Relaxed surfaces of KAs6Si18 (P-31m)

Miller indices refer to the conventional cell with roughly a = 6.5 Å, c = 15.6 Å. A slab's termination, or an adsorbate's site, needn't be the most stable one. Unless it was free, the lattice is the bulk crystal's, which may come from another functional.

A (0001) slab (12 As, 2 K and 36 Si atoms), relaxed in r2SCAN:
50
Lattice="6.5443 0 0 0 11.3351 0 0 0 31.7614" pbc="T T F"
K 0.034 0 8.166
As 2.18 3.778 10.492
As 5.459 5.668 10.479
As 2.18 7.557 10.492
As 2.215 0 10.582
As 5.467 1.903 10.568
As 5.467 9.432 10.568
Si 4.35 3.815 11.544
Si 1.088 5.668 11.536
Si 4.35 7.52 11.544
Si 4.403 0 11.591
Si 1.117 1.912 11.582
Si 1.117 9.423 11.582
Si 4.368 0 13.925
Si 1.097 1.89 13.918
Si 4.365 3.779 13.887
Si 1.093 5.668 13.88
Si 4.365 7.556 13.887
Si 1.097 9.445 13.918
Si 0.007 0 14.714
Si 3.28 1.894 14.709
Si 0 3.783 14.692
Si 3.272 5.668 14.685
Si 0 7.552 14.692
Si 3.28 9.441 14.709
Si 3.265 5.668 17.047
Si 0 0 17.076
Si 3.272 1.884 17.069
Si 6.536 3.773 17.053
Si 6.536 7.562 17.053
Si 3.272 9.451 17.069
Si 2.175 3.778 17.844
Si 5.448 5.668 17.837
Si 2.175 7.557 17.844
Si 2.179 0 17.881
Si 5.452 1.888 17.875
Si 5.452 9.447 17.875
Si 2.185 0 20.226
Si 5.466 1.853 20.217
Si 2.155 3.755 20.179
Si 5.413 5.668 20.17
Si 2.155 7.58 20.179
Si 5.466 9.482 20.217
As 4.349 3.764 21.193
As 1.057 5.668 21.179
As 4.349 7.571 21.193
As 4.358 0 21.283
As 1.092 1.889 21.269
As 1.092 9.446 21.269
K 3.239 5.668 23.595

A (11-21) slab (24 As, 4 K and 72 Si atoms), relaxed in r2SCAN with the first 37 atoms held:
100
Lattice="11.3351 0 0 -5.6675 16.5285 0 0 0 28.2472" pbc="T T F"
Si 0 10.395 12.357
Si 3.778 10.392 12.358
Si 7.557 10.392 12.358
As 1.891 3.777 12.58
As 5.668 3.778 12.582
As 9.445 3.777 12.58
As -1.891 14.694 12.602
As 1.891 14.694 12.602
As 5.668 14.694 12.6
Si 0 8.077 12.825
Si 3.778 8.08 12.825
Si 7.557 8.08 12.825
Si -3.785 13.899 13.879
Si 0 13.897 13.867
Si 3.785 13.899 13.879
Si -1.89 7.513 14.052
Si 1.89 7.513 14.052
Si 5.668 7.513 14.051
K 0 1.296 14.195
Si -3.777 11.607 14.337
Si 0 11.607 14.339
Si 3.777 11.607 14.337
Si 1.882 5.221 14.511
Si 5.668 5.223 14.522
Si 9.453 5.221 14.511
Si -1.889 11.04 15.565
Si 1.889 11.04 15.565
Si 5.668 11.043 15.564
As 0 4.426 15.79
As 3.777 4.425 15.787
As 7.558 4.425 15.787
As -3.777 15.342 15.81
As 0 15.342 15.807
As 3.777 15.342 15.81
Si -1.889 8.728 16.032
Si 1.889 8.728 16.032
Si 5.668 8.725 16.033
Si 3.801 11.031 7.992
Si 7.534 11.031 7.992
Si 1.851 5.288 8.091
Si 9.484 5.288 8.091
Si 5.668 5.287 8.7
Si 0 10.823 8.754
K 5.668 16.308 8.794
As 0 3.947 9.043
As 3.735 3.929 9.02
As 7.6 3.929 9.02
Si -2.036 9.759 9.023
Si 2.036 9.759 9.023
Si 5.668 9.888 8.991
As 0 13.239 9.193
As -3.793 13.343 9.207
As 3.793 13.343 9.207
Si -1.882 7.349 9.494
Si 1.882 7.349 9.494
Si 5.668 7.504 9.587
Si -1.921 13.101 10.694
Si 1.921 13.101 10.694
Si 5.668 13.08 10.704
Si 0 6.976 10.829
Si 3.752 6.979 10.833
Si 7.583 6.979 10.833
K 5.668 0.86 10.955
Si -1.892 10.835 11.135
Si 1.892 10.835 11.135
Si 5.668 10.814 11.132
Si 0 4.677 11.301
Si 3.79 4.684 11.298
Si 7.545 4.684 11.298
Si -1.886 14.44 17.091
Si 1.886 14.44 17.091
Si 5.668 14.441 17.108
Si 0 8.263 17.231
Si 3.774 8.279 17.255
Si 7.561 8.279 17.255
Si -1.892 12.143 17.551
Si 1.892 12.143 17.551
Si 5.668 12.144 17.558
Si 0 6.004 17.695
Si 3.806 6.016 17.678
Si 7.529 6.016 17.678
K 5.668 1.363 18.395
Si -3.78 11.739 18.861
Si 3.78 11.739 18.861
Si 0 11.806 18.868
As -1.902 5.818 19.192
As 1.902 5.818 19.192
As 5.668 5.751 19.176
Si 0 9.414 19.317
Si 3.895 9.352 19.358
Si 7.44 9.352 19.358
As -1.872 15.132 19.377
As 1.872 15.132 19.377
As 5.668 15.177 19.387
Si -1.924 8.201 19.775
Si 1.924 8.201 19.775
Si -3.785 13.825 20.145
Si 3.785 13.825 20.145
Si 5.668 8.071 20.321
Si 0 13.809 20.291

A (2-1-11) slab (24 As, 4 K and 72 Si atoms), relaxed in r2SCAN with the first 32 atoms held:
100
Lattice="11.3351 0 0 5.6675 16.5285 0 0 0 27.9677" pbc="T T F"
As 1.891 1.618 11.855
As 5.668 1.618 11.858
As 9.445 1.618 11.855
K 5.668 15.233 12.38
As 7.558 12.319 12.905
As 11.335 12.319 12.903
As 15.112 12.319 12.905
Si 5.668 8.799 13.307
Si 9.445 8.8 13.306
Si 13.225 8.8 13.306
Si 11.335 5.486 13.75
Si 3.778 5.489 13.75
Si 7.557 5.489 13.75
Si 5.668 11.093 13.762
Si 9.453 11.09 13.773
Si 13.218 11.09 13.773
Si 1.882 2.199 14.195
Si 5.668 2.197 14.206
Si 9.453 2.199 14.195
Si 3.778 7.801 14.217
Si 7.557 7.801 14.217
Si 11.335 7.804 14.218
Si 1.89 4.49 14.662
Si 5.668 4.49 14.66
Si 9.445 4.49 14.662
As 3.777 0.971 15.063
As 7.558 0.971 15.063
As 11.335 0.97 15.065
K 11.335 14.585 15.588
As 5.668 11.672 16.11
As 9.445 11.671 16.113
As 13.226 11.671 16.113
Si 3.78 8.261 7.782
Si 7.555 8.261 7.782
Si 11.335 8.256 7.785
Si 5.668 6.935 8.077
Si 9.442 6.934 8.076
Si 13.228 6.934 8.076
Si 1.887 4.685 8.519
Si 5.668 4.687 8.524
Si 9.448 4.685 8.519
As 3.78 3.171 8.557
As 7.555 3.171 8.557
As 11.335 3.171 8.554
As 9.443 12.679 9.571
As 13.228 12.679 9.571
As 5.668 12.863 9.735
K 11.335 15.339 9.853
Si 3.784 9.319 9.963
Si 7.551 9.319 9.963
Si 11.335 9.293 9.971
Si 5.668 6.085 10.536
Si 9.443 6.088 10.533
Si 13.227 6.088 10.533
Si 11.335 11.635 10.496
Si 7.541 11.668 10.506
Si 15.129 11.668 10.506
Si 3.778 2.896 11.004
Si 7.557 2.896 11.004
Si 11.335 2.902 11.003
Si 5.668 8.423 10.994
Si 9.437 8.424 10.995
Si 13.233 8.424 10.995
Si 3.778 5.156 11.506
Si 7.557 5.156 11.506
Si 11.335 5.162 11.503
Si 3.778 8.134 16.462
Si 7.557 8.134 16.462
Si 11.335 8.128 16.465
Si 1.898 4.865 16.972
Si 5.668 4.867 16.973
Si 9.437 4.865 16.972
Si 3.778 10.393 16.964
Si 7.557 10.393 16.964
Si 11.335 10.387 16.965
Si 5.668 7.204 17.431
Si 9.443 7.201 17.435
Si 13.227 7.201 17.435
Si 3.794 1.622 17.462
Si 7.541 1.622 17.462
Si 11.335 1.654 17.472
Si 3.784 3.97 18.005
Si 7.551 3.97 18.005
Si 11.335 3.996 17.997
K 5.668 14.479 18.115
As 5.668 0.427 18.233
As 1.893 0.61 18.397
As 9.443 0.61 18.397
Si 5.668 8.603 19.444
Si 9.448 8.604 19.448
Si 13.222 8.604 19.448
As 3.78 10.118 19.411
As 7.555 10.118 19.411
As 11.335 10.119 19.414
Si 5.668 6.354 19.89
Si 9.442 6.355 19.892
Si 13.228 6.355 19.892
Si 3.78 5.028 20.185
Si 7.555 5.028 20.185
Si 11.335 5.034 20.183
